Relaxed structures: P21/c MoO2(10-1) on P-62m CaP(10-10)

3 cells of MoO2(10-1) on 2 of CaP(10-10), with [101] along [0001]; the film is strained by +4.5% and +2.4% in the plane and −4.7% along its normal. The learned potential PET-MAD placed the film on the substrate, for up to three pairs of terminations. DFT then relaxed up to 6 Å on each side of the interface, with the rest of the substrate held and the rest of the film rigid, and the same atoms of each slab alone.

The interface (48 Ca, 30 Mo, 60 O and 48 P atoms), relaxed in r2SCAN+rVV10:
186
Lattice="5.7042 0 0 0 15.2519 0 0 0 50.4" pbc="T T F"
Ca 2.852 5.466 6.55
Ca 2.852 13.092 6.55
P 1.105 7.566 6.584
P 4.591 7.575 6.583
P 1.105 15.192 6.584
P 4.591 15.201 6.583
Ca 0.001 2.434 6.825
Ca 0.001 10.06 6.825
Ca 2.852 1.046 8.717
P 1.726 3.79 8.67
P 3.979 3.786 8.667
Ca 2.852 8.672 8.717
P 1.726 11.416 8.67
P 3.979 11.412 8.667
Ca 5.702 6.144 8.786
Ca 5.702 13.77 8.786
Ca 0 2.622 10.78
Ca 0 10.248 10.78
P 1.147 0 10.93
P 4.557 0 10.93
P 1.147 7.626 10.93
P 4.557 7.626 10.93
Ca 2.852 5.176 11.089
Ca 2.852 12.802 11.089
Ca 2.852 1.363 12.972
Ca 2.852 8.989 12.972
P 1.147 3.813 13.131
P 4.557 3.813 13.131
P 1.147 11.439 13.131
P 4.557 11.439 13.131
Ca 0 6.451 13.298
Ca 0 14.077 13.298
P 1.734 0 15.333
P 3.97 0 15.333
Ca 0 2.349 15.333
Ca 2.852 4.9 15.333
P 1.734 7.626 15.333
P 3.97 7.626 15.333
Ca 0 9.975 15.333
Ca 2.852 12.526 15.333
Ca 0 6.451 17.367
Ca 0 14.077 17.367
P 1.147 3.813 17.534
P 4.557 3.813 17.534
P 1.147 11.439 17.534
P 4.557 11.439 17.534
Ca 2.852 1.363 17.694
Ca 2.852 8.989 17.694
Ca 2.852 5.176 19.576
Ca 2.852 12.802 19.576
P 1.147 0 19.736
P 4.557 0 19.736
P 1.147 7.626 19.736
P 4.557 7.626 19.736
Ca 0 2.638 19.902
Ca 0 10.264 19.902
Ca 2.852 1.087 21.937
P 1.734 3.813 21.937
P 3.97 3.813 21.937
Ca 0 6.162 21.937
Ca 2.852 8.713 21.937
P 1.734 11.439 21.937
P 3.97 11.439 21.937
Ca 0 13.788 21.937
Ca 0 2.638 23.972
Ca 0 10.264 23.972
P 1.147 0 24.138
P 4.557 0 24.138
P 1.147 7.626 24.138
P 4.557 7.626 24.138
Ca 2.852 5.176 24.298
Ca 2.852 12.802 24.298
Ca 2.868 1.377 26.144
P 1.126 3.85 26.238
Ca 2.854 8.991 26.235
P 4.562 3.843 26.367
P 1.185 11.407 26.405
P 4.592 11.396 26.409
Ca 5.673 6.521 26.51
Ca 0.039 14.034 26.487
Ca 2.736 5.03 28.266
P 4.027 0.007 28.43
P 1.767 15.226 28.413
Ca 0.097 2.339 28.488
P 1.675 7.648 28.579
P 3.937 7.641 28.612
Ca 2.959 12.595 28.589
Ca 0.065 9.978 28.717
P 1.627 3.8 30.368
Ca 5.508 5.968 30.45
Ca 2.954 1.398 30.598
P 5.168 11.771 30.838
Ca 5.643 14.492 30.839
P 1.635 11.939 31.01
Ca 2.641 8.428 31.308
P 5.64 3.04 31.502
O 1.458 0.265 32.024
O 3.892 6.405 32.098
O 1.163 6.499 32.123
O 4.07 0.42 32.278
O 1.069 9.573 32.451
O 3.83 9.952 32.489
Mo 5.57 10.972 33.101
Mo 0.025 1.283 33.158
Mo 2.366 10.917 33.349
Mo 2.483 6.047 33.541
Mo 5.381 6.139 33.457
Mo 2.483 0.86 33.561
O 3.922 12.1 34.056
O 4.005 2.033 34.211
O 1.017 12.171 34.215
O 5.401 14.715 34.406
O 2.474 4.449 34.544
O 5.376 4.574 34.489
O 1.066 7.1 34.488
O 3.91 7.062 34.451
O 1.171 2.01 34.577
O 5.313 9.733 34.617
O 2.417 14.605 34.609
O 2.399 9.586 34.776
Mo 4.092 13.603 35.471
Mo 4.09 3.478 35.596
Mo 0.826 13.691 35.642
Mo 4.061 8.633 35.67
Mo 0.878 3.554 35.754
Mo 0.852 8.686 35.79
O 2.494 12.679 36.518
O 2.533 2.609 36.645
O 2.48 7.695 36.663
O 5.245 12.558 36.691
O 5.265 2.469 36.805
O 3.892 5.012 36.799
O 5.261 7.556 36.82
O 3.897 15.148 36.791
O 3.883 10.083 36.876
O 0.965 5.131 36.959
O 0.936 10.183 37.032
O 0.94 15.236 36.953
Mo 2.587 1.026 37.86
Mo 2.587 6.11 37.86
Mo 2.587 11.194 37.86
Mo 5.088 0.933 38.034
Mo 5.088 6.017 38.034
Mo 5.088 11.101 38.034
O 1.021 1.931 38.924
O 1.021 7.015 38.924
O 1.021 12.099 38.924
O 3.792 2.025 39.099
O 3.792 7.109 39.099
O 3.792 12.193 39.099
O 2.434 4.605 39.151
O 2.434 9.689 39.151
O 2.434 14.773 39.151
O 5.182 4.464 39.307
O 5.182 9.548 39.307
O 5.182 14.632 39.307
Mo 1.111 3.482 40.162
Mo 1.111 8.566 40.162
Mo 1.111 13.65 40.162
Mo 3.624 3.537 40.292
Mo 3.624 8.621 40.292
Mo 3.624 13.705 40.292
O 5.285 2.549 41.275
O 5.285 7.633 41.275
O 5.285 12.717 41.275
O 2.304 2.479 41.421
O 2.304 7.563 41.421
O 2.304 12.647 41.421
O 0.956 4.958 41.537
O 0.956 10.043 41.537
O 0.956 15.126 41.537
O 3.755 5.004 41.703
O 3.755 10.088 41.703
O 3.755 15.172 41.703
Mo 5.28 1.069 42.426
Mo 5.28 6.153 42.426
Mo 5.28 11.237 42.426
Mo 2.218 1.007 42.583
Mo 2.218 6.091 42.583
Mo 2.218 11.175 42.583
O 3.796 1.552 43.556
O 3.796 6.636 43.556
O 3.796 11.72 43.556
O 0.829 1.017 43.874
O 0.829 6.101 43.874
O 0.829 11.185 43.874

The strained slab of P21/c MoO2(10-1) alone (30 Mo and 60 O atoms), relaxed in r2SCAN+rVV10:
90
Lattice="5.7042 0 0 0 15.2519 0 0 0 25.6" pbc="T T F"
O 1.348 1.256 6.895
O 1.348 6.34 6.895
O 1.348 11.424 6.895
O 4.069 0.431 7.302
O 4.069 5.515 7.302
O 4.069 10.599 7.303
Mo 5.627 1.147 8.108
Mo 5.627 6.231 8.108
Mo 5.627 11.315 8.108
Mo 2.592 1.072 8.342
Mo 2.592 6.156 8.342
Mo 2.592 11.24 8.342
O 4.113 2.236 9.005
O 4.113 7.32 9.005
O 4.113 12.404 9.005
O 1.201 2.241 9.244
O 1.201 7.325 9.245
O 1.201 12.409 9.244
O 5.561 4.785 9.349
O 5.561 9.869 9.349
O 5.561 14.953 9.349
O 2.576 4.655 9.469
O 2.576 9.739 9.469
O 2.576 14.823 9.469
Mo 4.233 3.707 10.447
Mo 4.233 8.791 10.447
Mo 4.233 13.875 10.447
Mo 1.017 3.741 10.578
Mo 1.017 8.825 10.578
Mo 1.017 13.909 10.578
O 2.669 2.756 11.434
O 2.669 7.84 11.434
O 2.669 12.924 11.435
O 5.408 2.627 11.608
O 5.408 7.711 11.608
O 5.408 12.795 11.608
O 4.058 0.097 11.674
O 4.059 5.181 11.674
O 4.059 10.265 11.674
O 1.117 0.207 11.841
O 1.117 5.291 11.841
O 1.117 10.375 11.841
Mo 2.753 1.216 12.712
Mo 2.753 6.3 12.712
Mo 2.753 11.384 12.712
Mo 5.254 1.123 12.886
Mo 5.254 6.207 12.886
Mo 5.254 11.291 12.886
O 1.187 2.122 13.776
O 1.187 7.206 13.776
O 1.187 12.29 13.776
O 3.958 2.215 13.95
O 2.6 4.795 14.003
O 3.958 7.299 13.95
O 2.6 9.879 14.003
O 3.958 12.383 13.95
O 2.6 14.963 14.003
O 5.348 4.654 14.159
O 5.348 9.738 14.159
O 5.348 14.822 14.159
Mo 1.277 3.672 15.014
Mo 1.277 8.756 15.014
Mo 1.277 13.84 15.014
Mo 3.79 3.727 15.144
Mo 3.79 8.811 15.144
Mo 3.79 13.895 15.144
O 5.451 2.74 16.127
O 5.451 7.824 16.127
O 5.451 12.907 16.127
O 2.471 2.669 16.273
O 2.471 7.753 16.273
O 2.471 12.837 16.273
O 1.122 0.065 16.389
O 1.122 5.149 16.389
O 1.122 10.233 16.389
O 3.921 0.11 16.555
O 3.921 5.194 16.555
O 3.921 10.278 16.555
Mo 5.446 1.259 17.278
Mo 5.446 6.343 17.278
Mo 5.446 11.427 17.278
Mo 2.384 1.197 17.434
Mo 2.384 6.281 17.434
Mo 2.384 11.365 17.434
O 3.962 1.742 18.408
O 3.962 6.826 18.408
O 3.962 11.91 18.408
O 0.995 1.207 18.726
O 0.995 6.291 18.726
O 0.995 11.375 18.726
